Relaxed structures from a DFT study of an adlayer of atomic C on Si-terminated IrSi(011) (axes b < a < c)

They can include metastable forms and reference structures, such as a clean host or a free molecule. Learned potentials proposed many of the starting structures, and made any amorphous part.

A slab (17 C, 48 Ir and 48 Si atoms), relaxed in rev-vdW-DF2 with the first 48 atoms held:
113
Lattice="13.176 0 0 -5.5698 11.9409 0 0 0 22.5" pbc="T T F"
Si 6.923 2.416 6
Si -0.296 2.818 6
Si 2.237 5.401 6
Si 8.194 5.803 6
Si -2.449 8.386 6
Si 3.507 8.788 6
Si 6.04 11.371 6
Si -1.179 11.774 6
Ir 0.398 0.6 6.788
Ir 4.62 2.107 6.788
Ir 8.888 3.585 6.788
Ir -0.066 5.092 6.788
Ir 4.201 6.571 6.788
Ir 8.423 8.078 6.788
Ir -0.485 9.556 6.788
Ir 3.737 11.063 6.788
Ir 6.696 0.194 7.05
Ir 10.963 1.672 7.05
Ir 2.009 3.179 7.05
Ir 6.277 4.657 7.05
Ir -2.677 6.164 7.05
Ir 1.59 7.643 7.05
Ir 5.812 9.15 7.05
Ir -3.096 10.628 7.05
Si 2.703 0.961 7.837
Si 8.66 1.364 7.837
Si 11.193 3.947 7.837
Si 3.973 4.349 7.837
Si 6.506 6.932 7.837
Si -0.713 7.334 7.837
Si 1.82 9.917 7.837
Si 7.777 10.319 7.837
Si 12.434 0.724 8.916
Si 5.215 1.126 8.916
Si 7.747 3.709 8.916
Si 0.528 4.111 8.916
Si 3.061 6.694 8.916
Si 9.018 7.096 8.916
Si -1.625 9.68 8.916
Si 4.331 10.082 8.916
Ir 10.131 0.415 9.704
Ir 1.222 1.894 9.704
Ir 5.444 3.401 9.704
Ir 9.712 4.879 9.704
Ir 0.758 6.386 9.704
Ir 5.025 7.864 9.704
Ir -3.929 9.371 9.704
Ir 0.339 10.849 9.704
Ir 7.523 1.5 9.921
Ir 2.837 4.496 9.915
Ir 7.075 5.949 9.936
Ir 6.666 10.399 9.946
Ir -2.272 11.922 9.95
Ir 11.777 2.971 9.965
Ir -1.824 7.477 9.969
Ir 2.418 8.956 9.958
Si 4.797 5.591 10.709
Si 3.564 2.272 10.797
Si 9.392 2.743 10.819
Si -1.125 5.201 10.802
Si 7.389 8.189 10.828
Si 0.132 8.64 10.821
Si 2.614 11.264 10.832
Si -4.565 11.593 10.861
Si -3.269 8.387 11.737
Si 5.396 11.346 11.741
Si -0.036 1.971 11.805
Si 8.502 5.344 11.752
Si 1.316 5.639 11.844
Si 3.999 8.459 11.777
Si -0.712 11.124 11.815
Si 6.233 2.64 11.859
Ir 10.748 1.816 12.514
Ir 2.384 3.621 12.529
Ir -2.346 6.215 12.581
Ir 7.816 0.829 12.709
Ir 6.023 6.075 12.671
Ir 1.699 8.922 12.713
Ir 6.221 9.08 12.688
Ir -3.046 11.521 12.706
Ir -1.123 9.011 12.947
Ir 4.397 1.515 12.977
Ir -0.326 4.305 13.01
C 5.884 0.135 13.118
Ir 8.361 3.442 13.111
Ir 12.855 0.004 13.209
C 6.426 4.073 13.19
C 1.523 6.921 13.209
Ir 8.419 7.29 13.222
C 3.522 5.013 13.251
C -3.06 9.503 13.296
Ir 3.915 10.488 13.375
C 0.795 2.698 13.466
Ir 3.499 7.03 13.6
C 9.156 5.466 13.755
C 10.969 0.065 13.921
C 10.006 2.824 14.231
Si 0 7.25 14.215
C 4.528 8.804 14.198
Si 1.941 1.485 14.287
C 3.494 2.628 14.285
Si 4.894 4.323 14.276
C -1.125 5.707 14.262
Si -4.525 9.962 14.305
Si 1.053 10.816 14.275
C 0.351 9.106 14.425
C 7.434 8.588 14.461
C 2.668 11.72 14.516
Si 10.559 4.615 14.603
C 5.247 6.19 14.61
C -4.268 11.725 14.569
Si 9.607 1.042 14.709
Si 5.86 7.879 15.028

A slab (17 C, 48 Ir and 48 Si atoms), relaxed in rev-vdW-DF2 with the first 48 atoms held:
113
Lattice="13.176 0 0 -5.5698 11.9409 0 0 0 22.5" pbc="T T F"
Si 6.923 2.416 6
Si -0.296 2.818 6
Si 2.237 5.401 6
Si 8.194 5.803 6
Si -2.449 8.386 6
Si 3.507 8.788 6
Si 6.04 11.371 6
Si -1.179 11.774 6
Ir 0.398 0.6 6.788
Ir 4.62 2.107 6.788
Ir 8.888 3.585 6.788
Ir -0.066 5.092 6.788
Ir 4.201 6.571 6.788
Ir 8.423 8.078 6.788
Ir -0.485 9.556 6.788
Ir 3.737 11.063 6.788
Ir 6.696 0.194 7.05
Ir 10.963 1.672 7.05
Ir 2.009 3.179 7.05
Ir 6.277 4.657 7.05
Ir -2.677 6.164 7.05
Ir 1.59 7.643 7.05
Ir 5.812 9.15 7.05
Ir -3.096 10.628 7.05
Si 2.703 0.961 7.837
Si 8.66 1.364 7.837
Si 11.193 3.947 7.837
Si 3.973 4.349 7.837
Si 6.506 6.932 7.837
Si -0.713 7.334 7.837
Si 1.82 9.917 7.837
Si 7.777 10.319 7.837
Si 12.434 0.724 8.916
Si 5.215 1.126 8.916
Si 7.747 3.709 8.916
Si 0.528 4.111 8.916
Si 3.061 6.694 8.916
Si 9.018 7.096 8.916
Si -1.625 9.68 8.916
Si 4.331 10.082 8.916
Ir 10.131 0.415 9.704
Ir 1.222 1.894 9.704
Ir 5.444 3.401 9.704
Ir 9.712 4.879 9.704
Ir 0.758 6.386 9.704
Ir 5.025 7.864 9.704
Ir -3.929 9.371 9.704
Ir 0.339 10.849 9.704
Ir 3.306 0.002 9.94
Ir 7.526 1.478 9.935
Ir 11.755 2.98 9.947
Ir 2.412 8.94 9.934
Ir 2.861 4.503 9.977
Ir 7.092 5.991 9.971
Ir -1.834 7.478 9.958
Ir 6.668 10.425 9.955
Si 2.596 11.214 10.731
Si 3.646 2.237 10.848
Si 9.415 2.705 10.802
Si -1.162 5.23 10.839
Si 4.752 5.706 10.829
Si 0.158 8.619 10.829
Si -4.548 11.601 10.835
Si 7.361 8.232 10.883
Si -0.075 2.054 11.718
Si 8.528 5.099 11.728
Si 5.431 11.463 11.748
Si 6.327 2.504 11.788
Si 1.316 5.425 11.827
Si -3.292 8.425 11.787
Si 4.075 8.405 11.75
Si -0.694 11.135 11.835
Ir 2.266 3.283 12.533
Ir 10.699 1.872 12.573
Ir 6.156 5.1 12.647
Ir -2.211 6.376 12.636
Ir 7.98 0.592 12.683
Ir 1.872 8.676 12.713
Ir -2.998 11.688 12.682
Ir 6.703 9.473 12.835
Ir -0.972 8.963 12.944
Ir 8.235 7.152 13.045
Ir 4.601 1.436 13.097
Ir -0.48 4.132 13.067
C 6.035 0.007 13.151
Ir 12.916 0.225 13.194
Ir 8.175 3.294 13.223
C 1.625 6.699 13.206
C -2.855 9.672 13.16
C 3.392 4.608 13.326
Ir 3.693 6.547 13.281
Ir 4.143 10.336 13.384
C 9.279 5.425 13.529
C 4.931 8.468 13.53
C 0.548 2.465 13.65
C 6.158 3.188 13.667
C 11.047 0.04 13.926
Si 0.077 7.069 14.194
Si -4.391 9.833 14.186
Si 1.216 10.606 14.211
Si 1.882 1.431 14.446
C 9.788 2.7 14.39
Si 10.614 4.422 14.364
C -1.184 5.69 14.375
Si 6.171 7.404 14.42
C 0.48 8.914 14.407
C 3.486 2.338 14.475
Si 4.666 3.926 14.499
C 5.325 5.762 14.464
C 2.812 11.497 14.52
C -4.265 11.639 14.469
C 7.598 8.517 14.591
Si 9.638 0.892 14.756

A slab (18 C, 48 Ir and 48 Si atoms), relaxed in rev-vdW-DF2 with the first 48 atoms held:
114
Lattice="13.176 0 0 -5.5698 11.9409 0 0 0 22.5" pbc="T T F"
Si 6.923 2.416 6
Si -0.296 2.818 6
Si 2.237 5.401 6
Si 8.194 5.803 6
Si -2.449 8.386 6
Si 3.507 8.788 6
Si 6.04 11.371 6
Si -1.179 11.774 6
Ir 0.398 0.6 6.788
Ir 4.62 2.107 6.788
Ir 8.888 3.585 6.788
Ir -0.066 5.092 6.788
Ir 4.201 6.571 6.788
Ir 8.423 8.078 6.788
Ir -0.485 9.556 6.788
Ir 3.737 11.063 6.788
Ir 6.696 0.194 7.05
Ir 10.963 1.672 7.05
Ir 2.009 3.179 7.05
Ir 6.277 4.657 7.05
Ir -2.677 6.164 7.05
Ir 1.59 7.643 7.05
Ir 5.812 9.15 7.05
Ir -3.096 10.628 7.05
Si 2.703 0.961 7.837
Si 8.66 1.364 7.837
Si 11.193 3.947 7.837
Si 3.973 4.349 7.837
Si 6.506 6.932 7.837
Si -0.713 7.334 7.837
Si 1.82 9.917 7.837
Si 7.777 10.319 7.837
Si 12.434 0.724 8.916
Si 5.215 1.126 8.916
Si 7.747 3.709 8.916
Si 0.528 4.111 8.916
Si 3.061 6.694 8.916
Si 9.018 7.096 8.916
Si -1.625 9.68 8.916
Si 4.331 10.082 8.916
Ir 10.131 0.415 9.704
Ir 1.222 1.894 9.704
Ir 5.444 3.401 9.704
Ir 9.712 4.879 9.704
Ir 0.758 6.386 9.704
Ir 5.025 7.864 9.704
Ir -3.929 9.371 9.704
Ir 0.339 10.849 9.704
Ir 3.281 0.008 9.925
Ir 2.796 4.448 9.922
Ir 7.108 5.98 9.937
Ir 2.398 8.943 9.933
Ir 7.544 1.533 10.004
Ir -1.367 3.001 9.974
Ir -1.824 7.459 9.95
Ir 6.646 10.412 9.97
Si 4.83 5.624 10.606
Si 2.683 11.219 10.714
Si 7.415 8.201 10.814
Si 0.122 8.62 10.846
Si -4.604 11.606 10.816
Si 3.516 2.289 10.876
Si 9.486 2.731 10.862
Si -1.163 5.244 10.888
Si 3.945 8.473 11.728
Si -0.86 11.143 11.704
Si 8.547 5.35 11.801
Si 1.399 5.487 11.811
Si -3.04 8.587 11.765
Si 5.303 11.428 11.76
Si 0.153 1.933 11.852
Si 6.113 2.559 11.861
C 4.247 5.421 12.366
Ir 7.092 0.101 12.602
Ir 11.021 1.913 12.577
Ir -3.137 11.117 12.616
Ir 3.081 3.844 12.737
Ir 6.331 6.043 12.715
Ir 1.616 8.869 12.721
Ir 6.277 9.021 12.711
Ir -1.905 6.596 12.778
Ir -0.288 4.246 13.022
Ir 4.396 1.272 13.107
C 1.156 2.847 13.142
Ir 8.573 3.313 13.145
C 6.608 3.944 13.144
C 1.623 6.817 13.103
Ir 7.349 11.735 13.08
Ir -1.163 9.347 13.205
C 8.217 1.459 13.31
Ir 8.681 7.456 13.296
C 9.529 5.567 13.43
Ir 3.89 10.315 13.36
Ir 3.606 6.927 13.516
C -3.165 9.271 13.728
C -0.33 11.498 13.744
C 10.976 0.033 13.769
C 4.644 8.653 14.132
Si 2.215 1.728 14.186
Si 5.063 4.118 14.208
Si 0.118 7.014 14.165
C 10.235 2.751 14.331
C -4.071 11.932 14.346
Si 10.748 4.531 14.366
C 3.748 2.784 14.478
C -0.931 5.56 14.493
C 7.455 8.62 14.456
C 0.349 8.778 14.546
Si -4.592 10.156 14.526
Si 9.531 0.927 14.566
C 5.233 5.968 14.591
Si 0.956 10.484 14.634
C 2.628 11.278 14.576
Si 5.955 7.628 14.932

A slab (18 C, 48 Ir and 48 Si atoms), relaxed in rev-vdW-DF2 with the first 48 atoms held:
114
Lattice="13.176 0 0 -5.5698 11.9409 0 0 0 22.5" pbc="T T F"
Si 6.923 2.416 6
Si -0.296 2.818 6
Si 2.237 5.401 6
Si 8.194 5.803 6
Si -2.449 8.386 6
Si 3.507 8.788 6
Si 6.04 11.371 6
Si -1.179 11.774 6
Ir 0.398 0.6 6.788
Ir 4.62 2.107 6.788
Ir 8.888 3.585 6.788
Ir -0.066 5.092 6.788
Ir 4.201 6.571 6.788
Ir 8.423 8.078 6.788
Ir -0.485 9.556 6.788
Ir 3.737 11.063 6.788
Ir 6.696 0.194 7.05
Ir 10.963 1.672 7.05
Ir 2.009 3.179 7.05
Ir 6.277 4.657 7.05
Ir -2.677 6.164 7.05
Ir 1.59 7.643 7.05
Ir 5.812 9.15 7.05
Ir -3.096 10.628 7.05
Si 2.703 0.961 7.837
Si 8.66 1.364 7.837
Si 11.193 3.947 7.837
Si 3.973 4.349 7.837
Si 6.506 6.932 7.837
Si -0.713 7.334 7.837
Si 1.82 9.917 7.837
Si 7.777 10.319 7.837
Si 12.434 0.724 8.916
Si 5.215 1.126 8.916
Si 7.747 3.709 8.916
Si 0.528 4.111 8.916
Si 3.061 6.694 8.916
Si 9.018 7.096 8.916
Si -1.625 9.68 8.916
Si 4.331 10.082 8.916
Ir 10.131 0.415 9.704
Ir 1.222 1.894 9.704
Ir 5.444 3.401 9.704
Ir 9.712 4.879 9.704
Ir 0.758 6.386 9.704
Ir 5.025 7.864 9.704
Ir -3.929 9.371 9.704
Ir 0.339 10.849 9.704
Ir 2.795 4.452 9.926
Ir 7.096 5.958 9.926
Ir -1.847 7.409 9.921
Ir 2.406 8.943 9.922
Ir 3.352 0.026 10.021
Ir 7.521 1.507 9.959
Ir -1.382 2.984 9.995
Ir 6.647 10.436 10.033
Si -4.558 11.663 10.62
Si 4.814 5.614 10.671
Si 0.123 8.553 10.71
Si 9.422 2.759 10.826
Si 7.401 8.175 10.793
Si 2.579 11.269 10.776
Si 3.561 2.287 10.867
Si -1.15 5.211 10.885
Si -3.023 8.408 11.748
Si 3.895 8.511 11.73
Si 5.119 11.295 11.714
Si 0.044 1.921 11.827
Si 8.532 5.355 11.839
Si -0.394 10.985 11.849
Si 6.194 2.536 11.874
Si 1.381 5.498 11.857
C 4.07 5.382 12.406
Ir 10.818 1.734 12.489
Ir -3.474 10.698 12.521
Ir 1.52 8.901 12.624
Ir 2.974 3.7 12.732
Ir 6.261 6.015 12.698
Ir 6.195 8.93 12.656
Ir 7.943 0.744 12.759
Ir -1.985 6.46 12.76
Ir 7.239 11.653 12.76
Ir -0.305 4.228 13.035
Ir 4.363 1.203 13.079
Ir 8.492 3.293 13.075
C 1.58 6.857 13.145
C 1.082 2.758 13.153
C 6.566 3.947 13.167
C 0.555 11.932 13.159
Ir 8.639 7.374 13.336
Ir -1.305 9.287 13.326
C -1.822 11.28 13.43
Ir 3.548 7.013 13.491
Ir 3.898 10.342 13.451
C 9.451 5.478 13.57
C 5.423 11.894 13.769
C -3.194 8.953 14.014
Si 4.952 4.104 14.147
Si 2.061 1.594 14.201
C 10.113 2.727 14.239
Si 0.084 7.184 14.209
C -4.388 11.78 14.168
C 4.539 8.681 14.287
C 3.678 2.632 14.439
Si 10.759 4.5 14.425
C -0.934 5.627 14.444
C 7.377 8.602 14.413
Si 1.206 10.681 14.398
C 0.426 8.992 14.534
C 5.143 5.966 14.554
C 2.778 11.672 14.614
Si -4.55 9.991 14.712
Si 9.77 0.94 14.754
Si 5.892 7.622 14.913

A slab (48 Ir and 48 Si atoms), relaxed in rev-vdW-DF2 with the first 48 atoms held:
96
Lattice="13.176 0 0 -5.5698 11.9409 0 0 0 22.5" pbc="T T F"
Si 6.923 2.416 6
Si -0.296 2.818 6
Si 2.237 5.401 6
Si 8.194 5.803 6
Si -2.449 8.386 6
Si 3.507 8.788 6
Si 6.04 11.371 6
Si -1.179 11.774 6
Ir 0.398 0.6 6.788
Ir 4.62 2.107 6.788
Ir 8.888 3.585 6.788
Ir -0.066 5.092 6.788
Ir 4.201 6.571 6.788
Ir 8.423 8.078 6.788
Ir -0.485 9.556 6.788
Ir 3.737 11.063 6.788
Ir 6.696 0.194 7.05
Ir 10.963 1.672 7.05
Ir 2.009 3.179 7.05
Ir 6.277 4.657 7.05
Ir -2.677 6.164 7.05
Ir 1.59 7.643 7.05
Ir 5.812 9.15 7.05
Ir -3.096 10.628 7.05
Si 2.703 0.961 7.837
Si 8.66 1.364 7.837
Si 11.193 3.947 7.837
Si 3.973 4.349 7.837
Si 6.506 6.932 7.837
Si -0.713 7.334 7.837
Si 1.82 9.917 7.837
Si 7.777 10.319 7.837
Si 12.434 0.724 8.916
Si 5.215 1.126 8.916
Si 7.747 3.709 8.916
Si 0.528 4.111 8.916
Si 3.061 6.694 8.916
Si 9.018 7.096 8.916
Si -1.625 9.68 8.916
Si 4.331 10.082 8.916
Ir 10.131 0.415 9.704
Ir 1.222 1.894 9.704
Ir 5.444 3.401 9.704
Ir 9.712 4.879 9.704
Ir 0.758 6.386 9.704
Ir 5.025 7.864 9.704
Ir -3.929 9.371 9.704
Ir 0.339 10.849 9.704
Ir 7.525 1.505 9.913
Ir -1.375 2.979 9.912
Ir 2.839 4.491 9.913
Ir 7.115 5.964 9.912
Ir -1.848 7.476 9.913
Ir 2.428 8.949 9.913
Ir 6.642 10.461 9.913
Ir -2.258 11.934 9.912
Si 9.507 2.655 10.749
Si -1.172 5.26 10.75
Si 4.821 5.64 10.749
Si 0.134 8.625 10.749
Si -4.552 11.61 10.749
Si 3.515 2.275 10.75
Si 7.318 8.245 10.75
Si 2.631 11.231 10.75
Si 0.127 2.168 11.883
Si 6.157 2.523 11.884
Si 8.617 5.153 11.884
Si 1.47 5.509 11.884
Si 3.93 8.139 11.884
Si -3.216 8.494 11.884
Si -0.757 11.124 11.883
Si 5.273 11.479 11.884
Ir 6.866 0.312 12.601
Ir 10.998 1.876 12.599
Ir 2.18 3.297 12.601
Ir 6.311 4.861 12.598
Ir -2.507 6.282 12.6
Ir 1.625 7.846 12.599
Ir 5.983 9.267 12.601
Ir -3.062 10.832 12.598
Ir 4.218 1.372 12.816
Ir 8.392 2.91 12.815
Ir -0.469 4.357 12.815
Ir 3.706 5.895 12.815
Ir 8.021 7.343 12.816
Ir -0.981 8.88 12.815
Ir 3.335 10.328 12.816
Ir 7.509 11.865 12.815
Si 9.118 0.671 13.418
Si 1.882 1.083 13.418
Si 4.431 3.656 13.418
Si 10.372 4.068 13.419
Si -0.255 6.641 13.419
Si 5.685 7.054 13.418
Si 8.235 9.627 13.418
Si 0.999 10.039 13.418
